Relaxed structures from a DFT study of SnCl4 adsorbed on bare TiN(100)

They can include metastable forms and reference structures, such as a clean host or a free molecule. Learned potentials proposed many of the starting structures, and made any amorphous part.

A slab (Cl4N52SnTi52), relaxed in rev-vdW-DF2 with the first 52 atoms held:
109
Lattice="10.7851 0 0 0 10.7851 0 0 0 27.0378" pbc="T T F"
N 0 0 5.007
Ti 2.074 0.415 5.007
N 4.148 0.829 5.007
Ti 6.222 1.245 5.007
N 8.297 1.659 5.007
Ti 10.37 2.074 5.007
N 1.659 2.489 5.007
Ti 3.733 2.904 5.007
N 5.807 3.319 5.007
Ti 7.881 3.733 5.007
N 9.955 4.148 5.007
Ti 1.245 4.563 5.007
N 3.319 4.978 5.007
Ti 5.393 5.393 5.007
N 7.466 5.807 5.007
Ti 9.54 6.222 5.007
N 0.829 6.637 5.007
Ti 2.904 7.052 5.007
N 4.978 7.466 5.007
Ti 7.052 7.881 5.007
N 9.126 8.297 5.007
Ti 0.415 8.711 5.007
N 2.489 9.126 5.007
Ti 4.563 9.54 5.007
N 6.637 9.955 5.007
Ti 8.711 10.37 5.007
Ti 0 0 7.122
N 2.074 0.415 7.122
Ti 4.148 0.829 7.122
N 6.222 1.245 7.122
Ti 8.297 1.659 7.122
N 10.37 2.074 7.122
Ti 1.659 2.489 7.122
N 3.733 2.904 7.122
Ti 5.807 3.319 7.122
N 7.881 3.733 7.122
Ti 9.955 4.148 7.122
N 1.245 4.563 7.122
Ti 3.319 4.978 7.122
N 5.393 5.393 7.122
Ti 7.466 5.807 7.122
N 9.54 6.222 7.122
Ti 0.829 6.637 7.122
N 2.904 7.052 7.122
Ti 4.978 7.466 7.122
N 7.052 7.881 7.122
Ti 9.126 8.297 7.122
N 0.415 8.711 7.122
Ti 2.489 9.126 7.122
N 4.563 9.54 7.122
Ti 6.637 9.955 7.122
N 8.711 10.37 7.122
Ti 2.06 0.387 9.236
Ti 6.227 1.246 9.23
Ti 10.374 2.055 9.23
Ti 3.734 2.898 9.23
N 5.807 3.319 9.25
Ti 7.88 3.738 9.23
Ti 1.241 4.581 9.23
Ti 5.387 5.392 9.23
Ti 9.555 6.249 9.236
Ti 2.876 7.067 9.236
Ti 7.07 7.885 9.23
Ti 4.545 9.537 9.23
Ti 8.738 10.356 9.236
N 4.145 0.826 9.253
N 8.299 1.655 9.252
N 1.659 2.487 9.252
N 9.955 4.151 9.252
N 3.315 4.981 9.252
N 7.47 5.81 9.253
N 0.827 6.643 9.271
N 4.975 7.466 9.252
N 9.132 8.3 9.271
Ti 0.415 8.711 9.288
N 2.482 9.123 9.271
N 6.639 9.955 9.252
N 0.004 10.779 9.271
Ti 4.15 0.829 11.245
Ti 8.296 1.661 11.245
Ti 1.661 2.488 11.241
Ti 5.807 3.319 11.245
Ti 9.956 4.148 11.241
Ti 3.317 4.976 11.245
Ti 7.465 5.808 11.245
Ti 4.977 7.465 11.241
Ti 6.637 9.955 11.241
N 2.086 0.43 11.34
N 10.366 2.096 11.342
N 1.248 4.541 11.342
N 9.528 6.207 11.34
N 2.919 7.04 11.34
N 7.03 7.877 11.342
N 4.585 9.544 11.343
N 8.696 10.383 11.34
Ti 10.784 0.011 11.372
N 6.224 1.246 11.388
N 3.735 2.902 11.388
N 7.88 3.735 11.388
N 5.391 5.391 11.388
Ti 0.829 6.626 11.371
Ti 9.114 8.296 11.371
N 0.415 8.711 11.409
Ti 2.5 9.126 11.371
Cl 10.725 0.312 13.87
Cl 0.892 6.325 13.871
Cl 8.815 8.236 13.87
Cl 2.802 9.187 13.87
Sn 0.416 8.711 14.969

A slab (Cl4N52SnTi52), relaxed in vdW-DF2 with the first 52 atoms held:
109
Lattice="11.0371 0 0 0 11.0371 0 0 0 27.6696" pbc="T T F"
N 0 0 5.124
Ti 2.122 0.424 5.124
N 4.245 0.849 5.124
Ti 6.367 1.274 5.124
N 8.491 1.698 5.124
Ti 10.613 2.122 5.124
N 1.698 2.547 5.124
Ti 3.821 2.972 5.124
N 5.943 3.396 5.124
Ti 8.065 3.821 5.124
N 10.188 4.245 5.124
Ti 1.274 4.67 5.124
N 3.396 5.094 5.124
Ti 5.519 5.519 5.124
N 7.641 5.943 5.124
Ti 9.763 6.367 5.124
N 0.849 6.792 5.124
Ti 2.972 7.217 5.124
N 5.094 7.641 5.124
Ti 7.217 8.065 5.124
N 9.339 8.491 5.124
Ti 0.424 8.915 5.124
N 2.547 9.339 5.124
Ti 4.67 9.763 5.124
N 6.792 10.188 5.124
Ti 8.915 10.613 5.124
Ti 0 0 7.288
N 2.122 0.424 7.288
Ti 4.245 0.849 7.288
N 6.367 1.274 7.288
Ti 8.491 1.698 7.288
N 10.613 2.122 7.288
Ti 1.698 2.547 7.288
N 3.821 2.972 7.288
Ti 5.943 3.396 7.288
N 8.065 3.821 7.288
Ti 10.188 4.245 7.288
N 1.274 4.67 7.288
Ti 3.396 5.094 7.288
N 5.519 5.519 7.288
Ti 7.641 5.943 7.288
N 9.763 6.367 7.288
Ti 0.849 6.792 7.288
N 2.972 7.217 7.288
Ti 5.094 7.641 7.288
N 7.217 8.065 7.288
Ti 9.339 8.491 7.288
N 0.424 8.915 7.288
Ti 2.547 9.339 7.288
N 4.67 9.763 7.288
Ti 6.792 10.188 7.288
N 8.915 10.613 7.288
Ti 6.375 1.274 9.446
Ti 3.821 2.964 9.446
Ti 8.065 3.827 9.446
Ti 5.511 5.518 9.446
Ti 2.102 0.387 9.464
N 4.241 0.845 9.479
N 8.494 1.693 9.479
Ti 10.618 2.098 9.451
N 1.698 2.544 9.478
N 5.943 3.396 9.475
N 10.188 4.248 9.478
Ti 1.269 4.694 9.451
N 3.392 5.098 9.479
N 7.646 5.947 9.479
Ti 9.785 6.405 9.464
N 0.846 6.8 9.5
Ti 2.934 7.238 9.464
N 5.091 7.641 9.478
Ti 7.241 8.07 9.451
N 9.347 8.494 9.5
Ti 0.424 8.915 9.53
N 2.539 9.336 9.5
Ti 4.645 9.758 9.451
N 6.795 10.188 9.478
Ti 8.952 10.592 9.464
N 0.004 11.03 9.5
Ti 4.247 0.852 11.511
Ti 8.487 1.7 11.512
Ti 1.702 2.55 11.507
Ti 5.943 3.396 11.512
Ti 10.186 4.241 11.507
Ti 3.398 5.092 11.512
Ti 7.64 5.94 11.511
Ti 5.098 7.637 11.507
Ti 6.788 10.19 11.507
N 2.136 0.443 11.599
N 6.368 1.276 11.641
N 10.607 2.147 11.597
N 3.823 2.971 11.641
N 8.063 3.821 11.641
N 1.278 4.645 11.597
N 5.518 5.516 11.641
N 9.75 6.35 11.599
N 2.99 7.203 11.599
N 7.192 8.06 11.597
N 4.694 9.768 11.598
N 8.897 10.627 11.599
Ti 11.036 0.018 11.663
Ti 0.848 6.774 11.662
Ti 9.32 8.49 11.663
N 0.424 8.915 11.672
Ti 2.565 9.339 11.663
Cl 10.975 0.328 14.23
Cl 0.914 6.465 14.231
Cl 9.012 8.428 14.231
Cl 2.876 9.402 14.231
Sn 0.425 8.915 15.37
